Relaxed crystal structures

ScZr5Al2 (I4/mmm), relaxed in r2SCAN:
{"group": "I4/mmm", "cell": {"a": 6.202, "c": 8.725}, "sites": [["Sc", "2a", 0, 0, 0], ["Zr", "2b", 0, 0, 0.5], ["Al", "4c", 0, 0.5, 0], ["Zr", "8f", 0.25, 0.25, 0.25]]}

ScZr4NbAl2 (I4/mmm), relaxed in r2SCAN:
{"group": "I4/mmm", "cell": {"a": 6.174, "c": 8.509}, "sites": [["Sc", "2a", 0, 0, 0], ["Nb", "2b", 0, 0, 0.5], ["Al", "4c", 0, 0.5, 0], ["Zr", "8f", 0.25, 0.25, 0.25]]}

Sc3Zr2Ru2Al3 (I4/mmm), relaxed in r2SCAN:
{"group": "I4/mmm", "cell": {"a": 4.701, "c": 33.226}, "sites": [["Al", "2a", 0, 0, 0], ["Al", "2b", 0, 0, 0.5], ["Sc", "8g", 0, 0.5, 0.0517], ["Ru", "4e", 0, 0, 0.1033], ["Al", "4e", 0, 0, 0.3991], ["Zr", "8g", 0, 0.5, 0.1508], ["Al", "4e", 0, 0, 0.2014], ["Ru", "4e", 0, 0, 0.3026], ["Sc", "4d", 0, 0.5, 0.25]]}

Sc3Zr2Ru2Al3 (P4/mmm), no spin, relaxed in r2SCAN:
{"group": "P4/mmm", "cell": {"a": 3.299, "c": 16.784}, "sites": [["Al", "1a", 0, 0, 0], ["Sc", "2h", 0.5, 0.5, 0.1043], ["Ru", "2g", 0, 0, 0.2012], ["Zr", "2h", 0.5, 0.5, 0.2908], ["Al", "2g", 0, 0, 0.3956], ["Sc", "1d", 0.5, 0.5, 0.5]]}

Sc2Zr11Al3 (I4/mmm), relaxed in r2SCAN:
{"group": "I4/mmm", "cell": {"a": 4.393, "c": 35.997}, "sites": [["Al", "2a", 0, 0, 0], ["Zr", "2b", 0, 0, 0.5], ["Zr", "8g", 0, 0.5, 0.0605], ["Al", "4e", 0, 0, 0.1219], ["Zr", "4e", 0, 0, 0.3787], ["Zr", "8g", 0, 0.5, 0.1822], ["Sc", "4e", 0, 0, 0.2496]]}

Zr5Al3 (I4/mmm), relaxed in r2SCAN:
{"group": "I4/mmm", "cell": {"a": 4.355, "c": 16.942}, "sites": [["Al", "2a", 0, 0, 0], ["Zr", "2b", 0, 0, 0.5], ["Zr", "8g", 0, 0.5, 0.1298], ["Al", "4e", 0, 0, 0.2509]]}

Sc2ZrAl (I4/mmm), relaxed in r2SCAN:
{"group": "I4/mmm", "cell": {"a": 4.286, "c": 9.33}, "sites": [["Al", "2a", 0, 0, 0], ["Zr", "2b", 0, 0, 0.5], ["Sc", "4d", 0, 0.5, 0.25]]}

Sc2Zr13Al5 (I4/mmm), relaxed in r2SCAN:
{"group": "I4/mmm", "cell": {"a": 4.361, "c": 44.213}, "sites": [["Al", "2a", 0, 0, 0], ["Zr", "2b", 0, 0, 0.5], ["Zr", "8g", 0, 0.5, 0.0497], ["Al", "4e", 0, 0, 0.0996], ["Zr", "4e", 0, 0, 0.4007], ["Zr", "8g", 0, 0.5, 0.149], ["Al", "4e", 0, 0, 0.1995], ["Zr", "4e", 0, 0, 0.3017], ["Sc", "4d", 0, 0.5, 0.25]]}
